Relaxed surfaces of CsTa8B2Te8 (P422)

Miller indices refer to the conventional cell with roughly a = 10.5 Å, c = 4.7 Å. A slab's termination, or an adsorbate's site, needn't be the most stable one. Unless it was free, the lattice is the bulk crystal's, which may come from another functional.

A (110) slab (6 B, 3 Cs, 24 Ta and 24 Te atoms), relaxed in r2SCAN with the first 15 atoms held:
57
Lattice="4.7346 0 0 0 14.7638 0 0 0 38.3843" pbc="T T F"
Ta 3.551 6.558 17.214
Ta 1.184 8.206 17.214
Te 3.546 3.762 17.694
Te 1.188 11.002 17.694
Ta 1.184 5.404 18.368
Ta 3.551 9.36 18.368
Cs 0 0 19.192
B 0 7.382 19.192
B 2.367 7.382 19.192
Ta 3.551 5.404 20.016
Ta 1.184 9.36 20.016
Te 1.188 3.762 20.69
Te 3.546 11.002 20.69
Ta 1.184 6.558 21.17
Ta 3.551 8.206 21.17
Te 3.55 1.49 8.058
Te 1.184 13.273 8.058
Ta 1.183 0.835 9.673
Ta 3.551 13.929 9.673
Te 1.184 3.643 10.164
Te 3.55 11.121 10.164
Ta 3.55 1.982 10.846
Ta 1.184 12.782 10.846
B 0 0 11.652
B 2.367 0 11.652
Cs 0 7.382 12.282
Ta 1.183 1.988 12.481
Ta 3.552 12.776 12.481
Te 3.541 3.623 13.176
Te 1.194 11.14 13.176
Ta 3.551 0.823 13.633
Ta 1.184 13.94 13.633
Te 1.186 1.496 15.28
Te 3.549 13.268 15.28
Te 1.2 5.866 15.574
Te 3.535 8.898 15.574
Te 3.535 5.866 22.811
Te 1.2 8.898 22.811
Te 3.549 1.496 23.104
Te 1.186 13.268 23.104
Ta 1.184 0.823 24.751
Ta 3.551 13.94 24.751
Te 1.194 3.623 25.208
Te 3.541 11.14 25.208
Ta 3.552 1.988 25.903
Ta 1.183 12.776 25.903
Cs 0 7.382 26.102
B 0 0 26.732
B 2.367 0 26.733
Ta 1.184 1.982 27.539
Ta 3.55 12.782 27.539
Te 3.55 3.643 28.22
Te 1.184 11.121 28.22
Ta 3.551 0.835 28.711
Ta 1.183 13.929 28.711
Te 1.184 1.49 30.326
Te 3.55 13.273 30.326

A (111) slab (6 B, 3 Cs, 24 Ta and 24 Te atoms), relaxed in r2SCAN with the first 26 atoms held:
57
Lattice="11.463 0 0 1.9556 11.295 0 0 0 30.2604" pbc="T T F"
Ta 8.867 4.879 12.586
Te 5.694 9.525 12.954
Ta 4.281 4.68 13.066
B 6.574 5.534 13.138
Ta 7.806 7.648 13.209
Te 2.791 7.082 13.321
Ta 6.828 3.163 13.689
Te 10.357 6.76 14.1
Te 1.81 3.481 14.176
Ta 5.342 7.082 14.579
Te 9.383 3.166 14.939
Ta 4.364 2.597 15.059
B 5.596 4.711 15.13
Cs 12.306 10.358 15.13
Ta 7.889 5.564 15.202
Te 6.472 0.716 15.322
Ta 3.303 5.366 15.682
Te 7.454 8.232 16.084
Te 2.765 0.369 16.161
Ta 6.912 3.233 16.571
Te 3.739 7.879 16.939
Ta 2.325 3.034 17.051
B 4.619 3.888 17.123
Ta 5.851 6.002 17.194
Te 12.299 5.435 17.306
Ta 4.873 1.516 17.674
Te 7.694 5.068 7.294
Te 6.046 9.002 8.321
Ta 6.298 6.427 9.16
Te 11.361 6.006 9.456
Ta 8.849 4.986 9.731
Te 3.923 5.262 9.884
Cs 1.271 2.44 10.458
Ta 7.169 8.739 10.756
Te 8.7 2.521 10.93
Ta 6.405 4.34 11.122
B 7.649 6.473 11.068
Ta 9.855 7.161 11.393
Te 9.557 9.875 11.414
Ta 5.297 6.956 11.768
Te 4.844 2.064 11.996
Te 8.425 5.074 18.11
Te 11.291 1.756 18.432
Ta 3.41 5.435 18.508
Ta 2.444 1.025 18.986
Te 7.383 1.473 19.03
B 3.701 3.127 18.972
Ta 5.92 3.925 19.14
Ta 1.393 3.733 19.58
Cs 9.538 8.354 19.574
Te 6.28 10.394 19.592
Te 5.461 6.559 20.14
Ta 4.921 1.659 20.507
B 2.874 2.464 20.594
Ta 3.883 4.356 21.09
Te 1.679 6.039 21.099
Te 6.122 3.332 22.322

A (111) slab (10 B, 5 Cs, 40 Ta and 40 Te atoms), relaxed in r2SCAN with the first 26 atoms held:
95
Lattice="11.463 0 0 1.9556 11.295 0 0 0 38.231" pbc="T T F"
Ta 6.912 3.233 16.571
Te 3.739 7.879 16.939
Ta 2.325 3.034 17.051
B 4.619 3.888 17.123
Ta 5.851 6.002 17.194
Te 12.299 5.435 17.306
Ta 4.873 1.516 17.674
Te 8.401 5.114 18.085
Te 11.317 1.835 18.161
Ta 3.387 5.436 18.564
Te 7.428 1.52 18.924
Ta 2.409 0.951 19.044
B 3.641 3.065 19.116
Cs 10.35 8.712 19.116
Ta 5.934 3.918 19.187
Te 6.472 10.365 19.307
Ta 1.348 3.72 19.667
Te 5.498 6.586 20.07
Te 2.765 10.018 20.146
Ta 4.956 1.586 20.557
Te 1.783 6.233 20.925
Ta 0.37 1.388 21.037
B 2.663 2.242 21.108
Ta 3.895 4.355 21.18
Te 10.343 3.789 21.292
Ta 4.873 11.165 21.66
Te 7.69 5.018 7.334
Te 6.12 8.996 8.317
Ta 6.311 6.434 9.171
Te 11.333 5.993 9.515
Ta 8.822 4.98 9.781
Te 3.943 5.296 9.893
Cs 1.291 2.455 10.419
Ta 7.275 8.769 10.747
Te 9.73 9.914 10.824
Te 8.677 2.555 11.025
B 7.643 6.497 11.085
Ta 6.39 4.375 11.174
Ta 9.822 7.264 11.378
Ta 5.339 6.974 11.801
Te 4.85 2.077 12.013
Ta 8.775 4.956 12.654
Te 5.745 9.645 12.822
Ta 4.309 4.681 13.093
Te 2.828 7.115 13.219
B 6.509 5.494 13.338
Ta 7.749 7.588 13.285
Ta 6.83 3.187 13.725
Te 10.478 6.864 13.998
Te 1.825 3.487 14.114
Ta 5.325 7.079 14.626
Te 9.436 3.215 14.861
Cs 12.632 10.674 14.953
Ta 4.384 2.622 15.065
B 5.615 4.728 15.135
Te 6.513 0.719 15.266
Ta 7.875 5.571 15.257
Ta 3.326 5.35 15.684
Te 2.788 0.37 16.136
Te 7.479 8.282 16.063
Te 9.339 0.195 22.112
Te 6.446 3.459 22.078
Ta 1.443 3.771 22.552
Te 7.431 11.147 22.917
Ta 2.394 10.605 23.014
B 1.68 1.412 23.093
Ta 3.96 2.253 23.174
Cs 8.148 6.973 23.311
Te 4.491 8.693 23.292
Ta 10.851 2.087 23.637
Te 3.553 4.936 24.078
Te 12.215 8.353 24.148
Ta 4.93 11.214 24.542
Te 11.287 4.61 24.913
Ta 11.842 11.071 24.945
B 0.675 0.588 25.101
Ta 1.935 2.695 25.175
Te 8.339 2.145 25.273
Ta 2.898 9.549 25.589
Te 4.486 1.747 26.086
Te 9.287 9.758 26.419
Ta 10.937 2.16 26.461
Ta 11.911 9.038 26.911
B 13.171 11.137 26.912
Te 5.382 9.449 26.994
Ta 1.986 0.625 27.112
Ta 8.91 0.456 27.501
Cs 5.466 5.007 27.623
Te 2.266 7.095 27.597
Te 1.526 3.26 28.108
Ta 2.92 9.659 28.443
B 12.347 10.481 28.513
Ta 11.394 1.073 29.028
Te 9.178 2.735 29.063
Te 2.156 0.021 30.279

A (001) slab (6 B, 3 Cs, 24 Ta and 24 Te atoms), relaxed in r2SCAN with the first 19 atoms held:
57
Lattice="10.4396 0 0 0 10.4396 0 0 0 29.405" pbc="T T F"
B 0 0 12.925
Ta 1.981 0.816 14.108
Te 6.82 1.501 14.103
Ta 9.624 1.981 14.108
Te 1.501 3.619 14.103
Te 8.939 6.82 14.103
Ta 0.816 8.458 14.108
Te 3.619 8.939 14.103
Ta 8.458 9.624 14.108
B 0 0 15.292
Cs 5.22 5.22 15.292
Ta 8.458 0.816 16.476
Te 3.619 1.501 16.48
Ta 0.816 1.981 16.476
Te 8.939 3.619 16.48
Te 1.501 6.82 16.48
Ta 9.624 8.458 16.476
Te 6.82 8.939 16.48
Ta 1.981 9.624 16.476
B 0 0 8.799
Te 6.975 1.506 9.017
Te 1.506 3.465 9.017
Te 8.933 6.975 9.017
Te 3.465 8.933 9.017
Ta 1.956 0.759 9.46
Ta 9.68 1.956 9.46
Ta 0.759 8.484 9.46
Ta 8.484 9.68 9.46
Cs 5.22 5.22 9.888
B 0 0 10.726
Te 3.645 1.477 11.664
Te 8.962 3.645 11.664
Te 1.477 6.795 11.664
Te 6.795 8.962 11.664
Ta 8.487 0.824 11.789
Ta 0.824 1.953 11.789
Ta 9.615 8.487 11.789
Ta 1.953 9.615 11.789
B 0 0 17.458
Ta 1.899 0.786 18.769
Ta 9.653 1.899 18.769
Ta 0.786 8.541 18.769
Ta 8.541 9.653 18.769
Te 6.775 1.521 19.059
Te 1.521 3.665 19.059
Te 8.918 6.775 19.059
Te 3.665 8.918 19.059
B 0 0 20.15
Ta 8.476 0.807 21.094
Ta 0.807 1.963 21.094
Cs 5.22 5.22 21.148
Ta 9.633 8.476 21.094
Ta 1.963 9.633 21.094
Te 2.972 1.244 22.565
Te 9.195 2.972 22.565
Te 1.244 7.468 22.565
Te 7.468 9.195 22.565

A (221) slab (8 B, 4 Cs, 32 Ta and 32 Te atoms), relaxed in r2SCAN with the first 49 atoms held:
76
Lattice="14.0944 0 0 6.3619 12.5769 0 0 0 32.2845" pbc="T T F"
Ta 14.793 1.396 12.399
Te 11.986 0.462 12.562
Ta 6.814 3.222 12.608
Te 13.583 3.935 12.775
Ta 5.224 0.89 13.153
B 2.961 1.821 13.231
Ta 9.132 11.958 13.309
Te 16.736 5.874 13.688
Te 6.462 5.731 13.9
Ta 6.333 11.592 13.855
Te 18.333 9.513 14.012
Ta 4.361 3.648 14.063
Te 8.046 9.362 14.236
Ta 15.656 3.282 14.609
B 1.371 0.843 14.687
Cs 11.599 7.131 14.687
Ta 13.202 1.773 14.765
Te 11.212 11.309 15.137
Ta 17.974 12.018 15.31
Te 6.434 2.197 15.362
Ta 3.633 1.267 15.519
Te 15.167 11.083 15.473
Te 10.402 1.98 15.686
Ta 8.405 11.511 16.064
B 20.236 12.442 16.142
Ta 5.951 10.003 16.22
Te 13.555 3.918 16.599
Te 3.281 3.775 16.811
Ta 17.246 9.636 16.766
Te 15.152 7.557 16.923
Ta 1.18 1.692 16.974
Te 4.865 7.407 17.147
Ta 12.475 1.326 17.52
Cs 8.418 5.175 17.598
B 18.646 11.464 17.598
Ta 16.383 12.395 17.676
Te 8.031 9.353 18.048
Ta 14.793 10.062 18.221
Te 3.253 0.241 18.273
Te 11.986 9.128 18.384
Ta 6.814 11.888 18.43
Te 7.221 0.024 18.597
Ta 5.224 9.555 18.975
Ta 16.865 8.047 19.131
B 17.055 10.486 19.053
Te 10.374 1.962 19.51
Te 14.194 1.82 19.722
Ta 14.065 7.681 19.676
Ta 18.455 12.314 19.885
Te 4.494 1.145 8.123
Te 15.244 2.479 9.607
Ta 3.864 3.393 9.599
Te 17.118 6.014 9.742
Ta 5.908 1.393 10.464
B 5.762 3.586 10.722
Ta 3.135 0.979 10.991
Te 7.438 11.479 11.083
Te 11.335 11.367 11.252
Cs 15.671 9.967 11.488
Ta 4.704 5.196 11.799
Te 8.24 0.998 11.921
B 4.475 2.752 11.878
Ta 2.285 3.708 11.9
Ta 13.241 10.462 20.413
Ta 15.694 11.882 20.364
B 15.396 9.456 20.493
Cs 3.361 3.329 20.656
Te 4.58 7.15 21.189
Ta 17.685 9.91 21.242
Te 6.338 10.798 21.265
Te 14.179 5.658 21.458
Ta 16.048 7.613 21.837
Ta 15.238 10.295 22.691
Te 17.105 12.277 22.836
Te 12.63 10.977 22.994
Te 15.776 8.309 24.433
